Relaxed structures from a DFT study of S at the Σ7 (321)[-111] symmetric tilt grain boundary in fcc Rh

They can include metastable forms and reference structures, such as a clean host or a free molecule. Learned potentials proposed many of the starting structures, and made any amorphous part.

A periodic cell (143 Rh and 1 S atoms), relaxed in r2SCAN with the first 24 atoms held:
144
Lattice="8.7772 -4.1051 0 2.1943 8.2103 0 0 0 24.8754" pbc="T T T"
Rh 4.859 -0.434 0.525
Rh 2.664 3.671 0.525
Rh 9.247 3.671 0.525
Rh 2.851 1.184 0.847
Rh 9.433 1.184 0.847
Rh 7.239 5.289 0.847
Rh 9.316 -1.677 1.377
Rh 7.122 2.428 1.377
Rh 4.928 6.534 1.377
Rh 0.515 -0.152 1.903
Rh 7.097 -0.152 1.903
Rh 4.903 3.953 1.903
Rh 3.806 -0.152 22.973
Rh 1.611 3.953 22.973
Rh 8.194 3.953 22.973
Rh 6.025 -1.676 23.498
Rh 3.831 2.429 23.498
Rh 10.413 2.429 23.498
Rh 8.336 -2.921 24.029
Rh 6.142 1.184 24.029
Rh 3.947 5.289 24.029
Rh 1.568 -0.434 24.351
Rh 8.15 -0.434 24.351
Rh 5.956 3.671 24.351
Rh 7.128 -2.775 2.426
Rh 4.934 1.33 2.428
Rh 2.74 5.436 2.427
Rh 4.916 -1.333 2.946
Rh 2.723 2.772 2.946
Rh 9.309 2.774 2.948
Rh 2.718 0.136 3.415
Rh 9.301 0.139 3.409
Rh 7.107 4.246 3.413
Rh 0.531 1.611 3.935
Rh 7.115 1.614 3.937
Rh 4.92 5.718 3.941
Rh 7.113 -1.029 4.442
Rh 4.919 3.077 4.444
Rh 2.725 7.176 4.457
Rh 4.918 0.433 4.971
Rh 2.723 4.534 4.965
Rh 9.305 4.538 4.969
Rh 4.911 -2.208 5.473
Rh 2.721 1.89 5.467
Rh 9.302 1.889 5.466
Rh 2.711 -0.735 5.97
Rh 9.294 -0.744 5.953
Rh 7.098 3.362 5.956
Rh 0.522 0.736 6.485
Rh 7.107 0.738 6.486
Rh 4.909 4.844 6.489
Rh 7.092 -1.899 6.971
Rh 4.901 2.209 6.978
Rh 2.707 6.305 6.983
Rh 4.909 -0.433 7.49
Rh 2.702 3.66 7.481
Rh 9.288 3.66 7.476
Rh 2.705 1.024 8.008
Rh 9.283 1.015 8.002
Rh 7.089 5.128 7.997
Rh 9.274 -1.623 8.492
Rh 7.088 2.484 8.51
Rh 4.895 6.585 8.516
Rh 0.52 -0.164 9.028
Rh 7.094 -0.141 9.033
Rh 4.888 3.952 9.025
Rh 7.093 -2.782 9.495
Rh 4.893 1.343 9.515
Rh 2.681 5.4 9.506
Rh 4.884 -1.331 10.026
Rh 9.276 2.75 10.015
Rh 2.66 2.771 10.025
Rh 2.737 0.137 10.541
Rh 9.276 0.12 10.535
Rh 7.122 4.252 10.517
Rh 0.494 1.624 11.025
Rh 7.087 1.704 11.095
Rh 4.922 5.732 11.085
Rh 6.984 -1.181 11.604
Rh 4.732 2.973 11.624
Rh 2.593 7.022 11.579
Rh 4.979 0.451 11.911
Rh 9.354 4.532 11.905
S 3.131 4.847 12.257
Rh 8.334 0.441 12.949
Rh 1.744 0.486 12.94
Rh 1.758 3.11 12.892
Rh 6.215 4.538 12.965
Rh 3.762 -1.179 13.309
Rh 8.159 2.903 13.314
Rh 6.091 -2.413 13.839
Rh 1.692 5.772 13.823
Rh 3.88 1.637 13.866
Rh 6.104 0.164 14.325
Rh 3.946 4.266 14.319
Rh 10.495 4.278 14.313
Rh 8.31 -1.318 14.82
Rh 6.075 2.775 14.877
Rh 3.878 6.924 14.876
Rh 8.279 1.314 15.393
Rh 1.681 1.353 15.354
Rh 6.096 5.447 15.396
Rh 1.705 3.959 15.844
Rh 3.889 -0.134 15.859
Rh 8.279 3.965 15.852
Rh 6.086 -1.602 16.372
Rh 3.871 2.494 16.381
Rh 10.46 2.507 16.372
Rh 8.265 -3.066 16.861
Rh 6.064 1.027 16.884
Rh 3.876 5.141 16.875
Rh 1.675 -0.42 17.404
Rh 8.264 -0.433 17.393
Rh 6.06 3.672 17.408
Rh 1.672 2.216 17.902
Rh 8.254 2.214 17.906
Rh 6.072 6.32 17.905
Rh 3.872 0.741 18.4
Rh 1.681 4.85 18.377
Rh 8.263 4.85 18.388
Rh 6.06 -0.738 18.928
Rh 3.86 3.371 18.924
Rh 10.441 3.371 18.921
Rh 8.256 -2.209 19.404
Rh 6.06 1.897 19.413
Rh 3.869 6.011 19.399
Rh 1.668 0.44 19.912
Rh 8.253 0.435 19.906
Rh 6.057 4.543 19.912
Rh 3.86 -1.023 20.435
Rh 1.666 3.085 20.433
Rh 8.248 3.082 20.433
Rh 6.048 -2.491 20.941
Rh 3.852 1.617 20.942
Rh 1.659 5.72 20.93
Rh 6.035 0.143 21.47
Rh 10.422 4.246 21.467
Rh 3.84 4.251 21.467
Rh 8.23 -1.33 21.927
Rh 6.034 2.777 21.929
Rh 3.84 6.88 21.925
Rh 8.24 1.333 22.446
Rh 1.655 1.333 22.45
Rh 6.044 5.44 22.451

A periodic cell (143 Rh and 1 S atoms), relaxed in r2SCAN with the first 24 atoms held:
144
Lattice="8.7772 -4.1051 0 2.1943 8.2103 0 0 0 24.8754" pbc="T T T"
Rh 4.859 -0.434 0.525
Rh 2.664 3.671 0.525
Rh 9.247 3.671 0.525
Rh 2.851 1.184 0.847
Rh 9.433 1.184 0.847
Rh 7.239 5.289 0.847
Rh 9.316 -1.677 1.377
Rh 7.122 2.428 1.377
Rh 4.928 6.534 1.377
Rh 0.515 -0.152 1.903
Rh 7.097 -0.152 1.903
Rh 4.903 3.953 1.903
Rh 3.806 -0.152 22.973
Rh 1.611 3.953 22.973
Rh 8.194 3.953 22.973
Rh 6.025 -1.676 23.498
Rh 3.831 2.429 23.498
Rh 10.413 2.429 23.498
Rh 8.336 -2.921 24.029
Rh 6.142 1.184 24.029
Rh 3.947 5.289 24.029
Rh 1.568 -0.434 24.351
Rh 8.15 -0.434 24.351
Rh 5.956 3.671 24.351
Rh 7.129 -2.772 2.421
Rh 4.935 1.334 2.423
Rh 2.742 5.439 2.428
Rh 4.917 -1.329 2.943
Rh 2.724 2.776 2.944
Rh 9.311 2.778 2.947
Rh 2.72 0.143 3.408
Rh 9.302 0.143 3.406
Rh 7.11 4.25 3.409
Rh 0.533 1.617 3.93
Rh 7.117 1.619 3.933
Rh 4.924 5.726 3.94
Rh 7.116 -1.023 4.437
Rh 4.921 3.084 4.44
Rh 2.73 7.186 4.455
Rh 4.921 0.438 4.963
Rh 2.725 4.542 4.964
Rh 9.309 4.547 4.964
Rh 4.919 -2.2 5.467
Rh 2.724 1.898 5.464
Rh 9.305 1.897 5.464
Rh 7.101 3.371 5.948
Rh 2.72 -0.722 5.963
Rh 9.298 -0.734 5.951
Rh 7.111 0.746 6.481
Rh 0.527 0.755 6.479
Rh 4.915 4.854 6.483
Rh 7.1 -1.885 6.967
Rh 4.903 2.215 6.967
Rh 2.713 6.319 6.973
Rh 4.917 -0.419 7.484
Rh 2.706 3.67 7.479
Rh 9.29 3.674 7.466
Rh 2.708 1.043 8.006
Rh 9.287 1.026 7.999
Rh 7.091 5.142 7.986
Rh 9.288 -1.595 8.503
Rh 7.086 2.496 8.491
Rh 4.894 6.601 8.508
Rh 0.523 -0.135 9.002
Rh 7.108 -0.129 9.041
Rh 4.883 3.955 9.012
Rh 7.101 -2.764 9.482
Rh 4.902 1.358 9.506
Rh 2.693 5.412 9.493
Rh 4.898 -1.307 10.009
Rh 9.273 2.763 9.988
Rh 2.684 2.818 10.079
Rh 2.738 0.168 10.53
Rh 7.121 4.256 10.496
Rh 9.342 0.165 10.57
Rh 0.498 1.684 11.034
Rh 4.936 5.698 11.004
Rh 7.108 1.71 11.09
Rh 2.584 7.117 11.483
Rh 6.977 -1.172 11.602
Rh 4.735 2.959 11.628
Rh 4.99 0.461 11.903
Rh 9.335 4.546 11.89
Rh 8.334 0.43 12.947
Rh 1.715 0.533 12.941
S 3.798 5.916 12.893
Rh 1.687 3.057 13.033
Rh 6.232 4.472 12.951
Rh 3.782 -1.174 13.319
Rh 8.185 2.898 13.33
Rh 6.085 -2.425 13.838
Rh 1.676 5.714 13.776
Rh 3.87 1.627 13.855
Rh 6.094 0.141 14.323
Rh 3.924 4.176 14.277
Rh 10.464 4.283 14.306
Rh 8.301 -1.33 14.825
Rh 6.079 2.739 14.88
Rh 3.862 6.914 14.918
Rh 1.68 1.338 15.37
Rh 8.276 1.3 15.398
Rh 6.106 5.404 15.395
Rh 1.709 3.948 15.824
Rh 3.883 -0.153 15.873
Rh 8.274 3.949 15.856
Rh 6.086 -1.616 16.373
Rh 3.875 2.473 16.389
Rh 10.448 2.493 16.381
Rh 8.261 -3.081 16.866
Rh 6.058 1.005 16.892
Rh 3.874 5.115 16.893
Rh 1.669 -0.424 17.426
Rh 8.264 -0.446 17.393
Rh 6.057 3.653 17.409
Rh 1.668 2.207 17.905
Rh 8.253 2.2 17.907
Rh 6.064 6.304 17.905
Rh 3.868 0.722 18.41
Rh 1.675 4.836 18.38
Rh 8.261 4.838 18.39
Rh 6.057 -0.752 18.931
Rh 3.857 3.357 18.925
Rh 10.44 3.361 18.921
Rh 8.254 -2.217 19.407
Rh 6.056 1.885 19.417
Rh 3.865 6 19.404
Rh 1.665 0.439 19.936
Rh 8.25 0.427 19.907
Rh 6.057 4.533 19.912
Rh 3.858 -1.031 20.436
Rh 1.664 3.08 20.434
Rh 8.246 3.075 20.434
Rh 6.046 -2.499 20.944
Rh 3.852 1.612 20.947
Rh 1.658 5.714 20.933
Rh 6.033 0.137 21.472
Rh 3.838 4.245 21.467
Rh 10.419 4.24 21.468
Rh 8.228 -1.333 21.927
Rh 6.032 2.773 21.93
Rh 3.838 6.874 21.927
Rh 8.239 1.331 22.447
Rh 1.654 1.331 22.453
Rh 6.044 5.438 22.452

A slab (144 Rh and 1 S atoms, net moment 10.2 μB), relaxed in r2SCAN with the first 24 atoms held:
145
Lattice="8.7772 -4.1051 0 2.1943 8.2103 0 0 0 36.84" pbc="T T F"
Rh 3.808 -0.15 16.514
Rh 1.614 3.955 16.514
Rh 8.196 3.955 16.514
Rh 6.025 -1.67 17.04
Rh 3.83 2.435 17.04
Rh 10.413 2.435 17.04
Rh 8.342 -2.913 17.57
Rh 6.148 1.192 17.57
Rh 3.953 5.297 17.57
Rh 1.571 -0.426 17.893
Rh 8.153 -0.427 17.893
Rh 5.959 3.678 17.893
Rh 4.862 -0.426 18.942
Rh 2.667 3.678 18.942
Rh 9.25 3.678 18.942
Rh 2.856 1.192 19.265
Rh 9.439 1.192 19.265
Rh 7.245 5.297 19.265
Rh 9.316 -1.67 19.795
Rh 7.122 2.435 19.795
Rh 4.927 6.54 19.795
Rh 0.517 -0.15 20.321
Rh 7.099 -0.15 20.321
Rh 4.905 3.955 20.321
S 9.391 1.991 5.383
Rh 8.226 0.413 6.461
Rh 1.699 0.455 6.495
Rh 6.051 4.611 6.494
Rh 8.203 3.16 6.872
Rh 3.851 -1.014 6.96
Rh 1.655 3.039 6.955
Rh 1.701 5.717 7.328
Rh 6.038 -2.48 7.413
Rh 3.847 1.597 7.418
Rh 6.046 0.155 7.874
Rh 3.843 4.247 7.863
Rh 10.437 4.279 7.895
Rh 6.025 2.761 8.349
Rh 3.828 6.864 8.35
Rh 8.222 -1.337 8.36
Rh 1.635 1.319 8.918
Rh 8.208 1.314 8.921
Rh 6.026 5.415 8.918
Rh 3.845 -0.138 9.428
Rh 1.65 3.978 9.403
Rh 8.247 3.961 9.401
Rh 6.048 -1.599 9.917
Rh 3.851 2.513 9.919
Rh 10.429 2.498 9.9
Rh 8.234 -3.078 10.434
Rh 6.041 1.047 10.415
Rh 3.844 5.149 10.415
Rh 1.642 -0.432 10.937
Rh 8.227 -0.429 10.936
Rh 6.032 3.681 10.937
Rh 1.644 2.207 11.43
Rh 8.227 2.217 11.42
Rh 6.03 6.315 11.426
Rh 3.845 0.74 11.919
Rh 1.648 4.845 11.913
Rh 8.228 4.849 11.929
Rh 6.03 -0.742 12.452
Rh 3.833 3.36 12.453
Rh 10.417 3.361 12.458
Rh 8.234 -2.209 12.945
Rh 6.04 1.895 12.943
Rh 3.844 5.997 12.945
Rh 8.234 0.437 13.45
Rh 1.653 0.438 13.451
Rh 6.039 4.54 13.453
Rh 3.846 -1.022 13.972
Rh 1.651 3.084 13.972
Rh 8.233 3.08 13.973
Rh 6.036 -2.488 14.481
Rh 3.844 1.617 14.483
Rh 1.648 5.723 14.478
Rh 6.025 0.142 15.005
Rh 3.828 4.247 15.005
Rh 10.413 4.245 15.004
Rh 8.221 -1.331 15.467
Rh 6.027 2.774 15.467
Rh 3.832 6.88 15.465
Rh 1.654 1.334 15.987
Rh 8.237 1.332 15.986
Rh 6.04 5.439 15.987
Rh 7.139 -2.772 20.848
Rh 4.944 1.333 20.848
Rh 2.75 5.438 20.848
Rh 4.93 -1.332 21.369
Rh 2.735 2.773 21.369
Rh 9.318 2.773 21.369
Rh 2.732 0.14 21.831
Rh 9.315 0.141 21.832
Rh 7.121 4.246 21.831
Rh 0.551 1.616 22.353
Rh 7.134 1.617 22.353
Rh 4.94 5.722 22.353
Rh 7.138 -1.023 22.863
Rh 4.943 3.082 22.863
Rh 2.749 7.187 22.863
Rh 4.943 0.436 23.382
Rh 2.749 4.541 23.382
Rh 9.332 4.541 23.382
Rh 4.943 -2.212 23.891
Rh 2.749 1.893 23.891
Rh 9.331 1.893 23.891
Rh 2.737 -0.746 24.382
Rh 9.32 -0.746 24.382
Rh 7.126 3.359 24.381
Rh 0.55 0.739 24.916
Rh 7.133 0.738 24.916
Rh 4.939 4.844 24.916
Rh 7.128 -1.894 25.411
Rh 4.934 2.211 25.411
Rh 2.739 6.316 25.411
Rh 4.934 -0.428 25.897
Rh 2.739 3.677 25.897
Rh 9.322 3.677 25.897
Rh 2.752 1.044 26.419
Rh 9.335 1.044 26.419
Rh 7.14 5.149 26.419
Rh 9.339 -1.598 26.913
Rh 7.144 2.508 26.913
Rh 4.95 6.613 26.914
Rh 0.558 -0.137 27.417
Rh 7.14 -0.137 27.417
Rh 4.946 3.968 27.417
Rh 7.121 -2.792 27.924
Rh 4.927 1.313 27.924
Rh 2.733 5.418 27.924
Rh 4.922 -1.349 28.49
Rh 2.728 2.756 28.49
Rh 9.311 2.757 28.49
Rh 2.751 0.14 28.967
Rh 9.334 0.14 28.966
Rh 7.139 4.245 28.967
Rh 0.552 1.602 29.42
Rh 7.135 1.603 29.42
Rh 4.94 5.708 29.42
Rh 7.138 -1.025 29.884
Rh 4.943 3.08 29.884
Rh 2.749 7.185 29.884
Rh 4.988 0.467 30.343
Rh 2.794 4.572 30.343
Rh 9.376 4.572 30.343

A slab (144 Rh and 1 S atoms, net moment 10.6 μB), relaxed in r2SCAN with the first 24 atoms held:
145
Lattice="8.7772 -4.1051 0 2.1943 8.2103 0 0 0 36.84" pbc="T T F"
Rh 3.808 -0.15 16.514
Rh 1.614 3.955 16.514
Rh 8.196 3.955 16.514
Rh 6.025 -1.67 17.04
Rh 3.83 2.435 17.04
Rh 10.413 2.435 17.04
Rh 8.342 -2.913 17.57
Rh 6.148 1.192 17.57
Rh 3.953 5.297 17.57
Rh 1.571 -0.426 17.893
Rh 8.153 -0.427 17.893
Rh 5.959 3.678 17.893
Rh 4.862 -0.426 18.942
Rh 2.667 3.678 18.942
Rh 9.25 3.678 18.942
Rh 2.856 1.192 19.265
Rh 9.439 1.192 19.265
Rh 7.245 5.297 19.265
Rh 9.316 -1.67 19.795
Rh 7.122 2.435 19.795
Rh 4.927 6.54 19.795
Rh 0.517 -0.15 20.321
Rh 7.099 -0.15 20.321
Rh 4.905 3.955 20.321
Rh 1.695 0.467 6.493
Rh 8.278 0.467 6.493
Rh 6.083 4.572 6.493
Rh 3.845 -1.025 6.952
Rh 1.651 3.08 6.952
Rh 8.233 3.08 6.952
Rh 6.036 -2.502 7.415
Rh 3.841 1.603 7.415
Rh 1.647 5.708 7.415
Rh 6.041 0.141 7.869
Rh 3.846 4.246 7.869
Rh 10.429 4.246 7.869
Rh 8.212 -1.348 8.346
Rh 6.018 2.757 8.346
Rh 3.824 6.862 8.346
Rh 1.634 1.313 8.911
Rh 8.217 1.313 8.911
Rh 6.023 5.418 8.911
Rh 3.848 -0.136 9.419
Rh 1.653 3.969 9.419
Rh 8.236 3.969 9.419
Rh 6.046 -1.597 9.922
Rh 3.852 2.508 9.922
Rh 10.435 2.508 9.922
Rh 8.236 -3.061 10.417
Rh 6.042 1.045 10.417
Rh 3.848 5.15 10.417
Rh 1.641 -0.427 10.939
Rh 8.224 -0.427 10.939
Rh 6.029 3.678 10.939
Rh 1.641 2.212 11.424
Rh 8.224 2.211 11.425
Rh 6.029 6.317 11.424
Rh 3.841 0.739 11.92
Rh 1.647 4.844 11.92
Rh 8.229 4.844 11.92
Rh 6.028 -0.745 12.454
Rh 3.833 3.36 12.454
Rh 10.416 3.36 12.454
Rh 8.233 -2.212 12.945
Rh 6.039 1.893 12.944
Rh 3.845 5.998 12.945
Rh 1.651 0.436 13.453
Rh 8.234 0.436 13.453
Rh 6.039 4.541 13.453
Rh 3.846 -1.023 13.973
Rh 1.651 3.082 13.973
Rh 8.234 3.083 13.973
Rh 6.037 -2.488 14.482
Rh 3.843 1.616 14.482
Rh 1.648 5.722 14.482
Rh 6.023 0.141 15.004
Rh 3.829 4.245 15.004
Rh 10.412 4.246 15.004
Rh 8.221 -1.332 15.466
Rh 6.026 2.773 15.466
Rh 3.832 6.878 15.466
Rh 1.652 1.333 15.987
Rh 8.236 1.333 15.987
Rh 6.041 5.438 15.987
Rh 7.138 -2.772 20.846
Rh 2.75 5.438 20.85
Rh 4.944 1.333 20.85
Rh 4.93 -1.33 21.369
Rh 2.735 2.773 21.368
Rh 9.318 2.771 21.369
Rh 2.732 0.139 21.83
Rh 9.314 0.141 21.833
Rh 7.121 4.246 21.833
Rh 0.552 1.617 22.35
Rh 7.134 1.616 22.357
Rh 4.939 5.721 22.353
Rh 7.137 -1.02 22.867
Rh 4.942 3.082 22.864
Rh 2.747 7.186 22.864
Rh 4.942 0.437 23.386
Rh 2.748 4.539 23.384
Rh 9.33 4.548 23.369
Rh 4.941 -2.21 23.892
Rh 2.745 1.892 23.89
Rh 9.33 1.895 23.89
Rh 2.735 -0.747 24.38
Rh 9.318 -0.747 24.386
Rh 7.125 3.364 24.381
Rh 0.548 0.732 24.902
Rh 7.13 0.74 24.922
Rh 4.937 4.844 24.917
Rh 7.125 -1.894 25.413
Rh 4.933 2.213 25.414
Rh 2.735 6.313 25.416
Rh 4.932 -0.425 25.901
Rh 2.737 3.672 25.899
Rh 9.321 3.682 25.884
Rh 2.75 1.042 26.418
Rh 9.332 1.036 26.411
Rh 7.139 5.151 26.419
Rh 9.338 -1.599 26.921
Rh 7.142 2.51 26.921
Rh 4.948 6.614 26.916
Rh 0.565 -0.134 27.411
Rh 7.145 -0.138 27.432
Rh 4.945 3.971 27.42
Rh 7.113 -2.793 27.926
Rh 4.947 1.324 27.928
Rh 2.745 5.403 27.908
Rh 9.298 2.782 28.434
Rh 4.91 -1.341 28.485
Rh 2.725 2.748 28.503
Rh 9.316 0.115 28.996
Rh 2.757 0.15 28.96
Rh 7.11 4.268 28.976
Rh 0.539 1.581 29.42
Rh 4.934 5.712 29.427
Rh 7.113 1.599 29.481
Rh 7.089 -1.062 29.905
Rh 4.938 3.079 29.886
Rh 2.779 7.203 29.908
Rh 4.965 0.456 30.349
Rh 2.799 4.567 30.366
Rh 9.335 4.592 30.368
S 9.632 1.89 30.596

A slab (143 Rh and 1 S atoms, net moment 11 μB), relaxed in r2SCAN with the first 24 atoms held:
144
Lattice="8.7772 -4.1051 0 2.1943 8.2103 0 0 0 36.84" pbc="T T F"
Rh 3.808 -0.15 16.514
Rh 1.614 3.955 16.514
Rh 8.196 3.955 16.514
Rh 6.025 -1.67 17.04
Rh 3.83 2.435 17.04
Rh 10.413 2.435 17.04
Rh 8.342 -2.913 17.57
Rh 6.148 1.192 17.57
Rh 3.953 5.297 17.57
Rh 1.571 -0.426 17.893
Rh 8.153 -0.427 17.893
Rh 5.959 3.678 17.893
Rh 4.862 -0.426 18.942
Rh 2.667 3.678 18.942
Rh 9.25 3.678 18.942
Rh 2.856 1.192 19.265
Rh 9.439 1.192 19.265
Rh 7.245 5.297 19.265
Rh 9.316 -1.67 19.795
Rh 7.122 2.435 19.795
Rh 4.927 6.54 19.795
Rh 0.517 -0.15 20.321
Rh 7.099 -0.15 20.321
Rh 4.905 3.955 20.321
Rh 1.694 0.467 6.492
Rh 8.277 0.467 6.492
Rh 6.082 4.572 6.492
Rh 3.844 -1.025 6.951
Rh 1.649 3.08 6.951
Rh 8.232 3.08 6.951
Rh 6.035 -2.502 7.414
Rh 3.84 1.603 7.414
Rh 1.646 5.708 7.415
Rh 6.04 0.141 7.868
Rh 3.845 4.246 7.868
Rh 10.428 4.246 7.868
Rh 8.211 -1.348 8.345
Rh 6.017 2.757 8.345
Rh 3.823 6.862 8.345
Rh 1.633 1.313 8.91
Rh 8.216 1.313 8.91
Rh 6.021 5.419 8.91
Rh 3.847 -0.136 9.418
Rh 1.652 3.969 9.418
Rh 8.235 3.969 9.418
Rh 6.045 -1.597 9.921
Rh 3.851 2.508 9.921
Rh 10.433 2.508 9.921
Rh 8.235 -3.061 10.416
Rh 6.041 1.045 10.416
Rh 3.847 5.15 10.416
Rh 1.64 -0.427 10.938
Rh 8.223 -0.427 10.938
Rh 6.029 3.678 10.938
Rh 1.64 2.211 11.424
Rh 8.223 2.211 11.424
Rh 6.029 6.316 11.424
Rh 3.84 0.739 11.919
Rh 1.646 4.844 11.919
Rh 8.229 4.844 11.919
Rh 6.027 -0.745 12.453
Rh 3.833 3.36 12.453
Rh 10.416 3.36 12.453
Rh 8.233 -2.212 12.944
Rh 6.038 1.893 12.944
Rh 3.844 5.998 12.944
Rh 1.65 0.436 13.453
Rh 8.233 0.436 13.453
Rh 6.039 4.541 13.453
Rh 3.845 -1.023 13.972
Rh 1.651 3.083 13.972
Rh 8.233 3.082 13.972
Rh 6.036 -2.489 14.482
Rh 3.842 1.617 14.482
Rh 1.648 5.722 14.482
Rh 6.023 0.141 15.004
Rh 3.829 4.246 15.003
Rh 10.411 4.246 15.004
Rh 8.22 -1.332 15.466
Rh 6.026 2.773 15.466
Rh 3.832 6.878 15.466
Rh 1.652 1.333 15.987
Rh 8.236 1.333 15.987
Rh 6.041 5.438 15.987
Rh 7.14 -2.771 20.847
Rh 4.945 1.333 20.847
Rh 2.752 5.436 20.848
Rh 4.931 -1.332 21.368
Rh 2.737 2.774 21.369
Rh 9.319 2.774 21.367
Rh 2.735 0.142 21.83
Rh 9.317 0.141 21.832
Rh 7.121 4.246 21.829
Rh 0.555 1.618 22.351
Rh 7.136 1.617 22.35
Rh 4.941 5.724 22.356
Rh 7.14 -1.022 22.861
Rh 4.943 3.083 22.863
Rh 2.748 7.189 22.86
Rh 4.943 0.436 23.38
Rh 2.748 4.54 23.383
Rh 9.332 4.541 23.379
Rh 4.944 -2.211 23.888
Rh 2.749 1.892 23.894
Rh 9.329 1.893 23.89
Rh 2.739 -0.745 24.382
Rh 9.324 -0.744 24.382
Rh 7.126 3.36 24.378
Rh 0.552 0.739 24.92
Rh 7.137 0.741 24.91
Rh 4.94 4.844 24.914
Rh 7.134 -1.896 25.404
Rh 4.935 2.209 25.413
Rh 2.742 6.321 25.394
Rh 4.947 -0.425 25.897
Rh 2.744 3.679 25.893
Rh 9.326 3.676 25.889
Rh 2.755 1.037 26.421
Rh 9.343 1.047 26.426
Rh 7.142 5.149 26.413
Rh 9.35 -1.597 26.911
Rh 7.148 2.509 26.912
Rh 4.954 6.608 26.913
Rh 0.558 -0.153 27.419
Rh 7.147 -0.138 27.407
Rh 4.955 3.963 27.404
Rh 7.12 -2.793 27.914
Rh 4.925 1.308 27.928
Rh 2.721 5.417 27.947
Rh 4.934 -1.341 28.471
Rh 2.726 2.763 28.51
Rh 9.297 2.769 28.485
Rh 2.748 0.131 28.969
Rh 9.296 0.123 28.958
Rh 7.142 4.253 28.967
Rh 0.53 1.594 29.414
Rh 7.138 1.594 29.416
Rh 4.965 5.714 29.433
Rh 7.122 -1.03 29.884
Rh 4.991 3.056 29.896
Rh 2.738 7.248 29.89
S 3.088 4.497 30.098
Rh 4.99 0.447 30.341
Rh 9.349 4.589 30.344

A slab (143 Rh and 1 S atoms, net moment 8.6 μB), relaxed in r2SCAN with the first 24 atoms held:
144
Lattice="8.7772 -4.1051 0 2.1943 8.2103 0 0 0 36.84" pbc="T T F"
Rh 3.808 -0.15 16.514
Rh 1.614 3.955 16.514
Rh 8.196 3.955 16.514
Rh 6.025 -1.67 17.04
Rh 3.83 2.435 17.04
Rh 10.413 2.435 17.04
Rh 8.342 -2.913 17.57
Rh 6.148 1.192 17.57
Rh 3.953 5.297 17.57
Rh 1.571 -0.426 17.893
Rh 8.153 -0.427 17.893
Rh 5.959 3.678 17.893
Rh 4.862 -0.426 18.942
Rh 2.667 3.678 18.942
Rh 9.25 3.678 18.942
Rh 2.856 1.192 19.265
Rh 9.439 1.192 19.265
Rh 7.245 5.297 19.265
Rh 9.316 -1.67 19.795
Rh 7.122 2.435 19.795
Rh 4.927 6.54 19.795
Rh 0.517 -0.15 20.321
Rh 7.099 -0.15 20.321
Rh 4.905 3.955 20.321
Rh 1.696 0.467 6.492
Rh 8.279 0.467 6.492
Rh 6.084 4.572 6.492
Rh 3.846 -1.025 6.951
Rh 1.651 3.08 6.951
Rh 8.234 3.08 6.951
Rh 6.037 -2.503 7.415
Rh 3.843 1.603 7.415
Rh 1.648 5.708 7.415
Rh 6.042 0.14 7.868
Rh 3.847 4.245 7.868
Rh 10.43 4.245 7.869
Rh 8.213 -1.348 8.345
Rh 6.019 2.757 8.345
Rh 3.825 6.862 8.345
Rh 1.635 1.313 8.911
Rh 8.218 1.313 8.911
Rh 6.024 5.418 8.911
Rh 3.849 -0.137 9.418
Rh 1.654 3.969 9.418
Rh 8.237 3.969 9.418
Rh 6.047 -1.597 9.922
Rh 3.853 2.508 9.922
Rh 10.435 2.508 9.922
Rh 8.237 -3.061 10.416
Rh 6.043 1.044 10.416
Rh 3.848 5.149 10.416
Rh 1.642 -0.428 10.938
Rh 8.224 -0.428 10.939
Rh 6.03 3.677 10.939
Rh 1.642 2.211 11.424
Rh 8.225 2.211 11.424
Rh 6.03 6.316 11.424
Rh 3.842 0.739 11.919
Rh 1.647 4.844 11.919
Rh 8.23 4.844 11.919
Rh 6.028 -0.746 12.454
Rh 3.834 3.36 12.453
Rh 10.417 3.36 12.454
Rh 8.234 -2.212 12.944
Rh 6.04 1.893 12.944
Rh 3.845 5.998 12.944
Rh 1.651 0.436 13.453
Rh 8.234 0.436 13.453
Rh 6.04 4.541 13.453
Rh 3.846 -1.023 13.972
Rh 1.652 3.083 13.973
Rh 8.234 3.082 13.972
Rh 6.037 -2.489 14.482
Rh 3.843 1.616 14.482
Rh 1.649 5.722 14.482
Rh 6.023 0.141 15.004
Rh 3.829 4.246 15.004
Rh 10.412 4.246 15.004
Rh 8.221 -1.332 15.466
Rh 6.026 2.773 15.466
Rh 3.832 6.878 15.466
Rh 1.653 1.333 15.987
Rh 8.236 1.333 15.987
Rh 6.041 5.438 15.987
Rh 7.139 -2.77 20.848
Rh 4.943 1.334 20.846
Rh 2.75 5.437 20.845
Rh 4.933 -1.33 21.368
Rh 2.734 2.776 21.372
Rh 9.318 2.776 21.365
Rh 2.731 0.143 21.829
Rh 9.316 0.139 21.834
Rh 7.122 4.248 21.83
Rh 7.131 1.616 22.349
Rh 4.941 5.722 22.347
Rh 0.551 1.62 22.356
Rh 7.137 -1.027 22.876
Rh 4.943 3.083 22.857
Rh 2.749 7.19 22.86
Rh 4.942 0.435 23.38
Rh 2.749 4.543 23.383
Rh 9.33 4.543 23.39
Rh 4.94 -2.215 23.893
Rh 2.746 1.889 23.89
Rh 9.328 1.904 23.871
Rh 2.734 -0.75 24.376
Rh 9.321 -0.734 24.393
Rh 7.13 3.364 24.38
Rh 0.551 0.734 24.915
Rh 7.133 0.748 24.919
Rh 4.944 4.842 24.91
Rh 7.13 -1.888 25.411
Rh 4.935 2.209 25.4
Rh 2.739 6.303 25.393
Rh 4.934 -0.429 25.89
Rh 2.748 3.676 25.9
Rh 9.328 3.686 25.907
Rh 2.748 1.033 26.416
Rh 9.333 1.043 26.402
Rh 7.152 5.158 26.43
Rh 9.334 -1.614 26.904
Rh 7.146 2.518 26.901
Rh 4.947 6.604 26.914
Rh 0.552 -0.132 27.426
Rh 7.141 -0.145 27.427
Rh 4.926 3.962 27.402
Rh 4.923 1.301 27.91
Rh 2.721 5.42 27.928
Rh 7.127 -2.802 28.007
Rh 4.959 -1.347 28.487
Rh 2.748 2.739 28.455
Rh 9.316 2.821 28.464
Rh 9.32 0.21 28.918
Rh 7.113 4.251 28.916
Rh 2.76 0.12 28.963
Rh 7.103 1.672 29.403
Rh 4.918 5.681 29.424
Rh 0.558 1.557 29.47
Rh 7.184 -0.945 29.927
Rh 4.936 3.087 29.868
Rh 2.794 7.157 29.856
Rh 4.986 0.485 30.33
Rh 2.726 4.514 30.368
S 9.421 -0.825 30.945
